Relaxed point defects in InGa3Sb4 (P-43m)

Each is one defect in a periodic cell, named by the atoms that it adds and removes. Nearby atoms may have rearranged, and its site needn't be the most stable one. Unless it was free, the lattice is the bulk crystal's, which may come from another functional.

W in place of one In atom (Ga18In5Sb24W, charge +3), loosely relaxed in HSE06:
48
Lattice="-6.2118 -6.2118 6.2118 -6.2118 6.2118 6.2118 -6.2118 0 -12.4236" pbc="T T T"
Ga -9.33 0.084 -9.301
Sb -7.819 1.633 -7.79
Ga -9.291 -3.089 -6.263
W -12.418 -6.175 -6.212
In -6.228 -0.011 -6.189
Ga -9.301 3.11 -6.137
Sb -10.91 -4.687 -4.694
Sb -13.889 4.738 -4.733
Sb -7.822 -1.635 -4.596
Sb -10.807 1.579 -4.614
Ga -12.473 -3.089 -3.096
Ga -9.299 -0.02 -3.1
Ga -3.145 -0.045 -3.12
Ga -12.322 3.094 -3.091
Ga -6.227 3.083 -3.104
Sb -7.815 -4.607 -1.626
Sb -10.785 -1.644 -1.625
Sb -4.642 -1.59 -1.593
Sb -14.004 1.633 -1.626
Sb -7.82 1.592 -1.598
Sb -10.81 4.638 -1.589
Ga -9.32 -3.153 0.001
In -12.38 -0.006 -0.047
In -6.251 -0.015 0.036
Ga -9.313 3.093 -0.001
Sb -10.823 -4.61 1.62
Sb -13.986 -1.58 1.589
Sb -7.849 -1.644 1.623
Sb -10.809 1.593 1.593
Sb -4.637 1.63 1.618
Sb -7.822 4.646 1.581
Ga -6.164 -3.094 3.092
Ga -15.494 -0.044 3.112
Ga -9.339 -0.02 3.098
Ga -12.414 3.08 3.092
Ga -6.309 3.1 3.078
Sb -10.813 -1.638 4.592
Sb -4.581 -1.6 4.582
Sb -7.819 1.58 4.603
Sb -7.732 -4.696 4.706
Sb -4.743 4.735 4.725
Ga -9.324 3.102 6.133
In -12.401 -0.005 6.178
In -6.201 0.001 6.199
Ga -9.346 -3.086 6.263
Sb -7.83 -1.587 7.826
Sb -10.814 1.631 7.79
Ga -9.293 0.084 9.284

W in place of one In atom (Ga18In5Sb24W, charge -3, atomic moments summing to 1.2 μB), relaxed in HSE06:
48
Lattice="-6.2118 -6.2118 6.2118 -6.2118 6.2118 6.2118 -6.2118 0 -12.4236" pbc="T T T"
Sb -7.738 -1.483 -10.887
Ga -9.305 -0.025 -9.32
Sb -10.818 -1.628 -7.808
Sb -7.823 1.616 -7.835
Ga -9.353 3.158 -6.273
Ga -9.364 -3.162 -6.172
In -6.2 0.013 -6.247
Sb -10.925 -4.805 -4.752
Sb -14.011 -1.638 -4.619
Sb -7.822 -1.579 -4.628
Sb -10.82 1.63 -4.625
Ga -12.37 -3.184 -3.185
Ga -6.226 -3.077 -3.101
Ga -15.534 -0.043 -3.099
Ga -9.323 0.026 -3.118
Ga -3.083 0.024 -3.105
Ga -12.473 3.121 -3.131
Sb -7.817 -4.581 -1.582
Sb -10.835 -1.595 -1.626
Sb -4.589 -1.609 -1.618
Sb -14.047 1.595 -1.608
Sb -7.8 1.608 -1.606
Sb -10.807 4.598 -1.63
Sb -17.132 -1.429 -1.497
Ga -9.314 -3.048 -0.002
In -12.454 -0.013 -0.002
In -6.18 0.001 0
W -0.043 -0.028 -0.004
Ga -9.322 3.113 -0.004
Sb -10.81 -4.59 1.578
Sb -14.04 -1.62 1.621
Sb -7.803 -1.577 1.617
Sb -10.841 1.61 1.604
Sb -4.589 1.61 1.615
Sb -7.82 4.594 1.611
Ga -6.238 -3.156 3.149
Ga -12.406 -3.088 3.098
Ga -15.542 0.036 3.084
Ga -9.316 0.032 3.113
Ga -6.154 3.149 3.147
Sb -10.807 -1.583 4.622
Sb -7.807 1.626 4.619
Sb -7.712 -4.761 4.69
Ga -9.261 -3.156 6.165
In -12.427 0.018 6.237
In -6.209 -0.019 6.211
Ga -9.285 3.144 6.256
Sb -10.796 1.611 7.831

W in place of one In atom (Ga18In5Sb24W, charge -2, atomic moments summing to 0.6 μB), relaxed in HSE06:
48
Lattice="-6.2118 -6.2118 6.2118 -6.2118 6.2118 6.2118 -6.2118 0 -12.4236" pbc="T T T"
Sb -7.806 1.631 -7.829
Ga -9.368 -3.138 -6.19
In -6.205 0.012 -6.225
Ga -9.332 3.14 -6.248
W -12.435 6.086 -6.195
Sb -10.955 -4.77 -4.781
Sb -7.833 -1.588 -4.626
Sb -10.818 1.62 -4.621
Ga -12.378 -3.155 -3.184
Ga -6.232 -3.086 -3.107
Ga -9.318 0.019 -3.107
Ga -3.054 0.032 -3.058
Ga -12.444 3.139 -3.137
Sb -7.84 -4.613 -1.62
Sb -10.829 -1.602 -1.622
Sb -4.605 -1.606 -1.615
Sb -14.037 1.633 -1.622
Sb -7.798 1.608 -1.602
Sb -10.807 4.615 -1.619
Sb -17.074 -1.473 -1.542
Ga -9.317 -3.082 -0.006
In -12.449 0.004 -0.022
In -6.185 0.003 0.017
Ga -9.317 3.114 -0.003
Sb -10.79 -4.615 1.61
Sb -14.022 -1.612 1.611
Sb -7.806 -1.601 1.613
Sb -1.587 -1.503 1.563
Sb -10.837 1.609 1.599
Sb -4.598 1.637 1.613
Sb -7.826 4.613 1.61
Ga -15.571 0.028 3.046
Ga -12.4 -3.094 3.102
Ga -9.32 0.017 3.101
Ga -3.118 0.015 3.12
Ga -6.183 3.151 3.138
Ga -6.247 -3.152 3.165
Sb -10.797 -1.595 4.62
Sb -4.613 -1.608 4.611
Sb -7.812 1.619 4.611
Sb -7.657 -4.773 4.762
Ga -9.251 -3.147 6.173
In -12.427 0.009 6.216
In -6.212 -0.008 6.209
Ga -9.309 3.126 6.234
Sb -7.806 -1.613 7.804
Sb -10.823 1.622 7.824
Ga -9.309 0 9.303

W in place of one In atom (Ga18In5Sb24W, charge +2, atomic moments summing to 1 μB), relaxed in HSE06:
48
Lattice="-6.2118 -6.2118 6.2118 -6.2118 6.2118 6.2118 -6.2118 0 -12.4236" pbc="T T T"
Sb -7.816 1.629 -7.796
Ga -9.301 -3.101 -6.259
W -12.426 -6.181 -6.207
In -6.221 -0.005 -6.196
Ga -9.313 3.119 -6.162
Sb -10.909 -4.668 -4.688
Sb -13.907 4.682 -4.716
Sb -14.037 -1.594 -4.593
Sb -7.828 -1.628 -4.611
Sb -10.804 1.589 -4.611
Ga -12.452 -3.099 -3.099
Ga -9.298 -0.015 -3.1
Ga -3.126 -0.042 -3.114
Ga -12.358 3.116 -3.121
Ga -6.216 3.091 -3.1
Sb -7.823 -4.608 -1.629
Sb -10.799 -1.629 -1.619
Sb -4.64 -1.596 -1.598
Sb -14.002 1.628 -1.627
Sb -7.814 1.598 -1.6
Sb -10.817 4.623 -1.593
Ga -9.316 -3.133 -0.002
In -12.396 -0.001 -0.035
In -6.232 -0.001 0.028
Ga -9.316 3.103 -0.004
Sb -10.813 -4.608 1.619
Sb -13.991 -1.593 1.592
Sb -7.828 -1.629 1.614
Sb -10.815 1.599 1.595
Sb -4.632 1.632 1.623
Sb -7.819 4.629 1.585
Ga -6.181 -3.103 3.092
Ga -15.512 -0.044 3.105
Ga -9.336 -0.016 3.093
Ga -3.108 0.061 3.11
Ga -12.421 3.092 3.092
Ga -6.279 3.122 3.109
Sb -10.805 -1.629 4.604
Sb -4.589 -1.605 4.583
Sb -7.826 1.59 4.602
Sb -7.723 -4.67 4.688
Sb -4.738 4.688 4.718
In -12.41 -0.005 6.186
In -6.203 0.011 6.201
Ga -9.318 3.113 6.157
Ga -9.33 -3.1 6.254
Sb -10.818 1.622 7.795
Ga -9.306 0.061 9.303

Mo in place of one In atom (Ga18In5MoSb24, charge +3), loosely relaxed in r2SCAN+rVV10:
48
Lattice="-6.2118 -6.2118 6.2118 -6.2118 6.2118 6.2118 -6.2118 0 -12.4236" pbc="T T T"
Sb -10.792 -1.606 -7.839
Sb -7.819 1.633 -7.794
Mo -12.412 -6.17 -6.218
Ga -9.294 -3.095 -6.247
In -6.227 -0.012 -6.197
Ga -9.302 3.111 -6.152
Sb -10.881 -4.658 -4.663
Sb -13.906 4.716 -4.715
Sb -7.813 -1.628 -4.596
Sb -10.805 1.582 -4.613
Ga -12.463 -3.095 -3.1
Ga -9.298 -0.021 -3.1
Ga -3.14 -0.032 -3.115
Ga -12.338 3.087 -3.093
Ga -6.233 3.09 -3.112
Sb -7.809 -4.608 -1.619
Sb -10.785 -1.642 -1.62
Sb -4.631 -1.589 -1.591
Sb -14.004 1.631 -1.618
Sb -7.821 1.599 -1.601
Sb -10.809 4.638 -1.599
Ga -9.323 -3.159 0.004
In -12.374 -0.007 -0.042
In -6.257 -0.023 0.028
Ga -9.31 3.102 0
Sb -10.831 -4.613 1.62
Sb -13.99 -1.573 1.587
Sb -7.854 -1.642 1.62
Sb -10.808 1.602 1.594
Sb -4.64 1.624 1.609
Sb -7.821 4.652 1.585
Ga -6.178 -3.101 3.101
Ga -15.495 -0.028 3.109
Ga -9.344 -0.022 3.098
Ga -3.117 0.069 3.117
Ga -12.414 3.084 3.099
Ga -6.293 3.096 3.075
Sb -10.82 -1.633 4.593
Sb -7.821 1.583 4.6
Sb -7.764 -4.669 4.683
Sb -4.724 4.704 4.699
Ga -9.322 3.098 6.148
In -12.398 -0.003 6.183
In -6.201 -0.002 6.196
Ga -9.345 -3.093 6.25
Sb -7.833 -1.59 7.826
Sb -10.816 1.632 7.796
Ga -9.295 0.071 9.29

Mo in place of one In atom (Ga18In5MoSb24, charge +1, atomic moments summing to 1.8 μB), relaxed in r2SCAN+rVV10:
48
Lattice="-6.2118 -6.2118 6.2118 -6.2118 6.2118 6.2118 -6.2118 0 -12.4236" pbc="T T T"
Ga -9.314 0.037 -9.314
Sb -7.823 1.629 -7.799
Mo -12.428 -6.194 -6.206
Ga -9.311 -3.098 -6.248
In -6.22 -0.003 -6.207
Ga -9.329 3.128 -6.185
Sb -10.867 -4.649 -4.66
Sb -14.035 -1.587 -4.598
Sb -7.822 -1.622 -4.611
Sb -10.803 1.591 -4.608
Ga -12.45 -3.103 -3.108
Ga -9.301 -0.013 -3.1
Ga -3.112 -0.023 -3.103
Ga -12.375 3.12 -3.122
Ga -6.213 3.091 -3.103
Sb -7.819 -4.615 -1.621
Sb -10.805 -1.628 -1.616
Sb -4.629 -1.601 -1.606
Sb -14.015 1.631 -1.63
Sb -7.806 1.59 -1.593
Sb -10.81 4.622 -1.597
Ga -9.315 -3.132 -0.003
In -12.418 -0.003 -0.037
In -6.211 -0.004 0.032
Ga -9.317 3.097 -0.004
Sb -10.813 -4.614 1.612
Sb -14.002 -1.599 1.599
Sb -7.824 -1.628 1.613
Sb -1.554 -1.544 1.552
Sb -10.821 1.59 1.589
Sb -4.617 1.633 1.625
Sb -7.824 4.624 1.588
Ga -6.182 -3.106 3.102
Ga -15.522 -0.024 3.095
Ga -9.332 -0.015 3.096
Ga -12.421 3.09 3.094
Ga -6.261 3.124 3.111
Sb -10.81 -1.626 4.603
Sb -4.597 -1.592 4.593
Sb -7.825 1.589 4.599
Sb -7.764 -4.652 4.656
Ga -9.318 -3.099 6.239
In -12.411 -0.005 6.195
In -6.208 0.009 6.208
Ga -9.303 3.122 6.175
Sb -10.811 1.625 7.794
Ga -9.319 0.039 9.308
Sb -10.879 -1.534 10.872

Mo in place of one In atom (Ga18In5MoSb24, charge -1), loosely relaxed in r2SCAN+rVV10:
48
Lattice="-6.2118 -6.2118 6.2118 -6.2118 6.2118 6.2118 -6.2118 0 -12.4236" pbc="T T T"
Ga -9.289 0.02 -9.34
Sb -7.811 1.639 -7.821
Ga -9.338 -3.11 -6.228
In -6.207 0.01 -6.235
Ga -9.333 3.144 -6.232
Sb -10.902 -4.685 -4.715
Sb -14.027 -1.579 -4.605
Sb -7.816 -1.603 -4.635
Sb -10.798 1.61 -4.617
Ga -12.409 -3.114 -3.148
Ga -6.213 -3.099 -3.118
Ga -9.299 0 -3.111
Ga -3.073 0.026 -3.089
Ga -12.415 3.136 -3.147
Sb -7.818 -4.611 -1.623
Sb -10.814 -1.606 -1.621
Sb -4.601 -1.597 -1.623
Sb -14.015 1.636 -1.628
Sb -7.794 1.601 -1.598
Sb -10.802 4.622 -1.622
Sb -17.101 -1.493 -1.528
Ga -9.31 -3.107 -0.012
In -12.432 0.003 -0.026
In -6.181 0.002 0.015
Ga -9.31 3.119 -0.01
Sb -1.524 -1.506 1.517
Sb -10.803 -4.612 1.598
Sb -14.012 -1.601 1.607
Sb -7.802 -1.612 1.603
Sb -10.82 1.606 1.586
Sb -4.602 1.639 1.615
Sb -7.816 4.622 1.6
Ga -12.406 -3.103 3.101
Ga -6.205 -3.117 3.129
Ga -15.544 0.021 3.066
Ga -9.315 0.001 3.092
Ga -6.203 3.144 3.132
Sb -10.799 -1.602 4.611
Sb -4.591 -1.577 4.588
Sb -7.816 1.61 4.599
Sb -7.718 -4.685 4.697
Mo -6.208 -6.203 6.207
Ga -9.281 -3.11 6.206
In -12.412 0.008 6.208
In -6.203 0.013 6.204
Ga -9.289 3.137 6.213
Sb -10.809 1.634 7.802
Ga -9.327 0.02 9.319

Mo in place of one In atom (Ga18In5MoSb24, charge -3), relaxed in r2SCAN+rVV10:
48
Lattice="-6.2118 -6.2118 6.2118 -6.2118 6.2118 6.2118 -6.2118 0 -12.4236" pbc="T T T"
Sb -7.804 1.626 -7.842
Ga -9.332 3.144 -6.273
Ga -9.398 -3.171 -6.156
In -6.21 0.015 -6.222
Sb -10.988 -4.875 -4.836
Sb -7.862 -1.568 -4.631
Sb -10.833 1.635 -4.636
Ga -12.34 -3.206 -3.225
Ga -6.258 -3.069 -3.117
Ga -9.332 0.038 -3.105
Ga -3.048 0.016 -3.059
Ga -12.472 3.145 -3.141
Sb -7.867 -4.605 -1.633
Sb -10.85 -1.594 -1.635
Sb -4.621 -1.615 -1.616
Sb -17.03 -1.448 -1.585
Sb -14.068 1.637 -1.637
Sb -7.794 1.606 -1.608
Sb -10.822 4.604 -1.619
Ga -9.329 -3.05 -0.013
In -12.48 0.007 -0.04
In -6.184 0.004 0.02
Ga -9.327 3.101 -0.009
Sb -10.778 -4.614 1.609
Sb -14.025 -1.622 1.604
Sb -7.817 -1.588 1.616
Sb -1.694 -1.508 1.631
Sb -10.868 1.609 1.59
Sb -4.597 1.647 1.609
Sb -7.834 4.603 1.596
Ga -15.589 0.012 3.036
Ga -12.394 -3.088 3.093
Ga -9.337 0.039 3.088
Ga -6.173 3.166 3.133
Ga -6.292 -3.188 3.177
Ga -3.19 0.019 3.177
Sb -10.792 -1.587 4.614
Sb -4.652 -1.648 4.636
Sb -7.817 1.632 4.609
Sb -7.619 -4.871 4.784
Ga -9.228 -3.189 6.122
In -12.446 0.012 6.2
In -6.228 -0.012 6.207
Ga -9.337 3.116 6.24
Mo -6.258 5.935 6.242
Sb -7.787 -1.667 7.769
Sb -10.841 1.604 7.83
Ga -9.267 -0.026 9.246

Mo in place of one In atom (Ga18In5MoSb24, charge -2, atomic moments summing to 0.6 μB), loosely relaxed in r2SCAN+rVV10:
48
Lattice="-6.2118 -6.2118 6.2118 -6.2118 6.2118 6.2118 -6.2118 0 -12.4236" pbc="T T T"
Sb -7.798 1.639 -7.834
Ga -9.32 3.149 -6.254
Ga -9.354 -3.124 -6.198
In -6.198 0.021 -6.23
Mo -12.431 6.078 -6.198
Sb -10.938 -4.754 -4.785
Sb -14.001 -1.606 -4.632
Sb -7.827 -1.577 -4.632
Sb -10.809 1.632 -4.627
Ga -12.369 -3.146 -3.187
Ga -6.224 -3.076 -3.114
Ga -9.309 0.029 -3.11
Ga -3.047 0.038 -3.068
Ga -12.435 3.148 -3.141
Sb -7.829 -4.602 -1.627
Sb -10.82 -1.593 -1.628
Sb -4.6 -1.593 -1.619
Sb -17.04 -1.462 -1.566
Sb -14.03 1.642 -1.629
Sb -7.787 1.615 -1.603
Sb -10.801 4.627 -1.624
Ga -9.308 -3.074 -0.013
In -12.444 0.011 -0.03
In -6.175 0.014 0.015
Ga -9.312 3.122 -0.009
Sb -10.782 -4.604 1.604
Sb -14.013 -1.601 1.607
Sb -7.797 -1.594 1.606
Sb -1.61 -1.501 1.583
Sb -10.834 1.615 1.589
Sb -4.594 1.652 1.613
Sb -7.819 4.623 1.6
Ga -15.561 0.038 3.044
Ga -12.394 -3.087 3.094
Ga -9.314 0.024 3.089
Ga -3.128 0.027 3.129
Ga -6.18 3.166 3.135
Ga -6.238 -3.143 3.154
Sb -10.788 -1.589 4.611
Sb -4.615 -1.601 4.612
Sb -7.808 1.628 4.604
Sb -7.656 -4.758 4.75
Ga -9.248 -3.136 6.17
In -12.419 0.015 6.206
In -6.205 0.009 6.203
Ga -9.306 3.135 6.227
Sb -10.818 1.628 7.814
Ga -9.285 0.01 9.279

Mo in place of one In atom (Ga18In5MoSb24, atomic moments summing to 2.4 μB), relaxed in r2SCAN+rVV10:
48
Lattice="-6.2118 -6.2118 6.2118 -6.2118 6.2118 6.2118 -6.2118 0 -12.4236" pbc="T T T"
Sb -7.813 1.617 -7.815
Ga -9.319 -3.122 -6.231
In -6.205 0.007 -6.211
Ga -9.307 3.137 -6.222
Mo -12.426 6.059 -6.204
Sb -10.884 -4.703 -4.73
Sb -13.994 -1.613 -4.64
Sb -7.83 -1.605 -4.626
Sb -10.811 1.63 -4.623
Ga -12.413 -3.154 -3.157
Ga -6.221 -3.101 -3.118
Ga -9.317 0.009 -3.113
Ga -3.095 -0.005 -3.074
Ga -12.412 3.163 -3.145
Sb -7.83 -4.608 -1.628
Sb -10.816 -1.627 -1.637
Sb -4.632 -1.6 -1.601
Sb -16.97 -1.492 -1.622
Sb -14.008 1.637 -1.646
Sb -7.804 1.597 -1.598
Sb -10.806 4.624 -1.61
Ga -9.315 -3.103 -0.004
In -12.423 0.002 -0.046
In -6.208 0.004 0.039
Ga -9.318 3.103 -0.004
Sb -10.799 -4.608 1.619
Sb -13.998 -1.6 1.597
Sb -7.813 -1.626 1.63
Sb -1.678 -1.503 1.626
Sb -10.829 1.596 1.591
Sb -4.625 1.64 1.642
Sb -7.83 4.626 1.6
Ga -6.217 -3.155 3.145
Ga -12.411 -3.104 3.109
Ga -15.536 -0.006 3.068
Ga -9.317 0.008 3.105
Ga -6.225 3.168 3.137
Ga -3.178 0.024 3.177
Sb -10.797 -1.61 4.617
Sb -4.639 -1.618 4.635
Sb -7.821 1.63 4.616
Sb -7.739 -4.708 4.722
Ga -9.305 -3.126 6.223
In -12.426 0.001 6.198
In -6.211 0.023 6.207
Ga -9.329 3.131 6.216
Sb -10.821 1.609 7.809
Ga -9.248 0.022 9.245

Mo in place of one In atom (Ga18In5MoSb24, charge +2, atomic moments summing to 1.2 μB), relaxed in r2SCAN+rVV10:
48
Lattice="-6.2118 -6.2118 6.2118 -6.2118 6.2118 6.2118 -6.2118 0 -12.4236" pbc="T T T"
Sb -7.763 -1.535 -10.868
Sb -10.801 -1.593 -7.831
Sb -7.831 1.641 -7.802
Ga -9.314 -3.103 -6.245
In -6.229 -0.016 -6.207
Ga -9.326 3.115 -6.171
Sb -10.881 -4.645 -4.662
Sb -7.82 -1.627 -4.603
Sb -10.808 1.582 -4.608
Ga -12.458 -3.103 -3.112
Ga -9.314 -0.03 -3.106
Ga -3.109 -0.008 -3.101
Ga -12.366 3.105 -3.117
Ga -6.225 3.089 -3.109
Sb -7.818 -4.622 -1.617
Sb -10.808 -1.64 -1.613
Sb -4.619 -1.59 -1.607
Sb -14.015 1.639 -1.628
Sb -7.823 1.592 -1.606
Sb -10.809 4.629 -1.605
Ga -9.319 -3.144 0.002
In -12.407 -0.009 -0.028
In -6.23 -0.012 0.021
Mo -0.005 0.004 0.004
Ga -9.317 3.095 -0.001
Sb -10.823 -4.617 1.612
Sb -14.014 -1.586 1.602
Sb -7.829 -1.637 1.609
Sb -10.814 1.593 1.603
Sb -4.625 1.636 1.623
Sb -7.83 4.635 1.594
Ga -6.182 -3.104 3.11
Ga -15.532 -0.01 3.091
Ga -9.327 -0.029 3.103
Ga -3.108 0.032 3.108
Ga -12.424 3.085 3.104
Ga -6.271 3.112 3.107
Sb -10.812 -1.633 4.602
Sb -7.821 1.581 4.6
Sb -7.76 -4.647 4.662
Ga -9.32 -3.105 6.244
In -12.402 -0.015 6.199
In -6.209 -0.008 6.206
Ga -9.314 3.103 6.16
Sb -7.833 -1.582 7.827
Sb -10.807 1.638 7.802
Ga -9.317 0.036 9.314
Sb -10.887 -1.526 10.868

Mo in place of one In atom (Ga18In5MoSb24, charge +1, atomic moments summing to 1.9 μB), relaxed in HSE06:
48
Lattice="-6.2118 -6.2118 6.2118 -6.2118 6.2118 6.2118 -6.2118 0 -12.4236" pbc="T T T"
Ga -9.308 0.033 -9.319
Sb -7.823 1.625 -7.801
Mo -12.428 -6.198 -6.205
Ga -9.316 -3.102 -6.248
In -6.218 -0.003 -6.207
Ga -9.33 3.128 -6.186
Sb -10.876 -4.658 -4.669
Sb -7.824 -1.622 -4.615
Sb -10.809 1.598 -4.609
Ga -12.451 -3.108 -3.114
Ga -9.308 -0.011 -3.107
Ga -3.106 -0.02 -3.101
Ga -12.381 3.124 -3.124
Ga -6.211 3.093 -3.102
Sb -7.822 -4.615 -1.621
Sb -10.811 -1.627 -1.621
Sb -4.624 -1.601 -1.608
Sb -14.017 1.627 -1.63
Sb -7.812 1.592 -1.6
Sb -10.811 4.619 -1.6
Ga -9.317 -3.127 -0.004
In -12.418 -0.003 -0.032
In -6.212 -0.003 0.025
Ga -9.316 3.099 -0.004
Sb -1.549 -1.54 1.541
Sb -10.811 -4.615 1.612
Sb -14.007 -1.6 1.6
Sb -7.82 -1.627 1.613
Sb -10.818 1.592 1.594
Sb -4.616 1.628 1.625
Sb -7.82 4.621 1.593
Ga -6.182 -3.109 3.105
Ga -15.526 -0.021 3.093
Ga -9.324 -0.012 3.1
Ga -12.423 3.092 3.094
Ga -6.252 3.128 3.116
Sb -10.805 -1.625 4.606
Sb -4.596 -1.591 4.592
Sb -7.821 1.597 4.602
Sb -7.755 -4.66 4.665
Ga -9.313 -3.104 6.241
In -12.412 -0.005 6.196
In -6.208 0.008 6.208
Ga -9.305 3.123 6.178
Sb -7.824 -1.585 7.825
Sb -10.812 1.622 7.796
Ga -9.324 0.036 9.312
Sb -10.883 -1.528 10.884

Mo in place of one In atom (Ga18In5MoSb24, atomic moments summing to 2.5 μB), relaxed in HSE06:
48
Lattice="-6.2118 -6.2118 6.2118 -6.2118 6.2118 6.2118 -6.2118 0 -12.4236" pbc="T T T"
Sb -7.812 1.615 -7.815
Ga -9.328 -3.128 -6.23
In -6.204 0.002 -6.212
Ga -9.307 3.141 -6.225
Mo -12.425 6.055 -6.207
Sb -10.889 -4.71 -4.732
Sb -13.997 -1.611 -4.634
Sb -7.831 -1.61 -4.628
Sb -10.818 1.639 -4.624
Ga -12.413 -3.157 -3.16
Ga -6.221 -3.103 -3.117
Ga -9.321 0.01 -3.121
Ga -3.09 0.001 -3.076
Ga -12.425 3.168 -3.145
Sb -7.828 -4.61 -1.625
Sb -10.817 -1.628 -1.64
Sb -4.625 -1.598 -1.606
Sb -16.966 -1.487 -1.621
Sb -14.008 1.633 -1.641
Sb -7.809 1.597 -1.601
Sb -10.808 4.62 -1.614
Ga -9.315 -3.104 -0.004
In -12.42 -0.001 -0.04
In -6.211 0 0.032
Ga -9.317 3.106 -0.004
Sb -10.801 -4.61 1.617
Sb -14.004 -1.598 1.599
Sb -7.811 -1.628 1.633
Sb -1.676 -1.493 1.622
Sb -10.822 1.596 1.595
Sb -4.627 1.635 1.635
Sb -7.826 4.622 1.603
Ga -12.413 -3.105 3.108
Ga -15.54 -0.001 3.069
Ga -9.312 0.009 3.114
Ga -6.213 3.172 3.137
Ga -6.217 -3.159 3.151
Ga -3.173 0.027 3.171
Sb -10.798 -1.615 4.619
Sb -4.635 -1.614 4.63
Sb -7.815 1.64 4.616
Sb -7.739 -4.712 4.726
Ga -9.301 -3.13 6.224
In -12.425 -0.003 6.201
In -6.211 0.022 6.208
Ga -9.327 3.137 6.22
Sb -10.822 1.609 7.809
Ga -9.251 0.026 9.249

Mo in place of one In atom (Ga18In5MoSb24, charge -1), relaxed in HSE06:
48
Lattice="-6.2118 -6.2118 6.2118 -6.2118 6.2118 6.2118 -6.2118 0 -12.4236" pbc="T T T"
Ga -9.286 0.009 -9.342
Sb -7.812 1.635 -7.825
Ga -9.338 -3.113 -6.223
In -6.206 0.009 -6.236
Ga -9.336 3.145 -6.241
Sb -10.903 -4.684 -4.717
Sb -7.817 -1.601 -4.632
Sb -10.806 1.618 -4.619
Ga -12.406 -3.119 -3.151
Ga -6.212 -3.097 -3.116
Ga -9.308 0.006 -3.117
Ga -3.069 0.032 -3.083
Ga -12.426 3.141 -3.147
Sb -7.817 -4.611 -1.619
Sb -10.817 -1.604 -1.623
Sb -4.594 -1.6 -1.621
Sb -14.019 1.632 -1.629
Sb -7.799 1.605 -1.605
Sb -10.801 4.62 -1.626
Sb -17.105 -1.495 -1.526
Ga -9.311 -3.103 -0.01
In -12.432 0.005 -0.024
In -6.182 0.005 0.009
Ga -9.31 3.12 -0.008
Sb -1.52 -1.504 1.514
Sb -10.802 -4.612 1.6
Sb -14.021 -1.6 1.604
Sb -7.8 -1.607 1.602
Sb -10.817 1.606 1.591
Sb -4.597 1.634 1.614
Sb -7.816 4.622 1.605
Ga -12.408 -3.099 3.099
Ga -6.211 -3.12 3.13
Ga -15.548 0.03 3.063
Ga -9.308 0.005 3.099
Ga -6.192 3.146 3.131
Sb -10.799 -1.602 4.611
Sb -4.591 -1.583 4.588
Sb -7.81 1.617 4.6
Sb -7.715 -4.684 4.697
Mo -6.207 -6.207 6.207
Ga -9.278 -3.115 6.2
In -12.411 0.008 6.212
In -6.202 0.009 6.203
Ga -9.284 3.139 6.221
Sb -7.815 -1.582 7.816
Sb -10.807 1.631 7.806
Ga -9.331 0.009 9.324

Mo in place of one In atom (Ga18In5MoSb24, charge +3), loosely relaxed in HSE06:
48
Lattice="-6.2118 -6.2118 6.2118 -6.2118 6.2118 6.2118 -6.2118 0 -12.4236" pbc="T T T"
Ga -9.328 0.077 -9.305
Sb -10.792 -1.604 -7.841
Sb -7.819 1.632 -7.792
Ga -9.297 -3.097 -6.256
Mo -12.416 -6.174 -6.212
In -6.228 -0.013 -6.192
Ga -9.304 3.113 -6.146
Sb -10.905 -4.682 -4.686
Sb -13.885 4.736 -4.733
Sb -7.823 -1.634 -4.596
Sb -10.807 1.582 -4.616
Ga -12.47 -3.096 -3.102
Ga -9.301 -0.021 -3.1
Ga -3.139 -0.038 -3.115
Ga -12.327 3.093 -3.094
Ga -6.228 3.086 -3.107
Sb -7.815 -4.607 -1.624
Sb -10.788 -1.645 -1.625
Sb -4.635 -1.588 -1.592
Sb -14.005 1.632 -1.625
Sb -7.822 1.596 -1.601
Sb -10.81 4.64 -1.595
Ga -9.321 -3.152 0.002
In -12.378 -0.006 -0.044
In -6.252 -0.017 0.03
Ga -9.313 3.097 -0.001
Sb -10.824 -4.611 1.62
Sb -13.988 -1.579 1.587
Sb -7.848 -1.643 1.624
Sb -10.809 1.598 1.595
Sb -4.636 1.629 1.615
Sb -7.823 4.649 1.583
Ga -6.17 -3.101 3.1
Ga -15.498 -0.036 3.106
Ga -9.339 -0.02 3.099
Ga -12.415 3.083 3.096
Ga -6.303 3.101 3.078
Sb -10.813 -1.636 4.593
Sb -7.818 1.583 4.603
Sb -7.738 -4.693 4.703
Sb -4.748 4.731 4.723
Ga -9.321 3.102 6.14
In -12.4 -0.004 6.181
In -6.201 0 6.198
Ga -9.34 -3.094 6.255
Sb -7.832 -1.589 7.826
Sb -10.813 1.63 7.795
Ga -9.295 0.077 9.29

Mo in place of one In atom (Ga18In5MoSb24, charge -3), relaxed in HSE06:
48
Lattice="-6.2118 -6.2118 6.2118 -6.2118 6.2118 6.2118 -6.2118 0 -12.4236" pbc="T T T"
Sb -7.809 1.625 -7.85
Ga -9.335 3.146 -6.279
Ga -9.398 -3.169 -6.151
In -6.21 0.016 -6.227
Sb -10.994 -4.868 -4.839
Sb -7.85 -1.567 -4.624
Sb -10.836 1.638 -4.635
Ga -12.339 -3.203 -3.227
Ga -6.251 -3.072 -3.113
Ga -9.334 0.039 -3.11
Ga -3.043 0.028 -3.054
Ga -12.477 3.143 -3.135
Sb -7.863 -4.608 -1.633
Sb -10.847 -1.593 -1.632
Sb -4.616 -1.611 -1.616
Sb -17.048 -1.45 -1.574
Sb -14.075 1.633 -1.634
Sb -7.798 1.604 -1.611
Sb -10.819 4.607 -1.623
Ga -9.327 -3.052 -0.015
In -12.476 0.009 -0.038
In -6.185 0.005 0.017
Ga -9.329 3.102 -0.01
Sb -10.783 -4.613 1.605
Sb -14.027 -1.62 1.602
Sb -7.818 -1.585 1.609
Sb -1.68 -1.515 1.624
Sb -10.862 1.606 1.595
Sb -4.592 1.642 1.603
Sb -7.838 4.603 1.598
Ga -15.592 0.021 3.027
Ga -12.399 -3.089 3.093
Ga -9.331 0.038 3.094
Ga -6.166 3.165 3.128
Ga -6.298 -3.189 3.18
Ga -3.18 0.008 3.163
Sb -4.649 -1.652 4.631
Sb -10.8 -1.585 4.612
Sb -7.815 1.637 4.609
Sb -7.61 -4.871 4.793
Ga -9.226 -3.189 6.118
In -12.445 0.013 6.205
In -6.228 -0.02 6.206
Ga -9.338 3.118 6.244
Mo -6.254 5.934 6.252
Sb -7.791 -1.668 7.771
Sb -10.841 1.606 7.835
Ga -9.282 -0.034 9.257
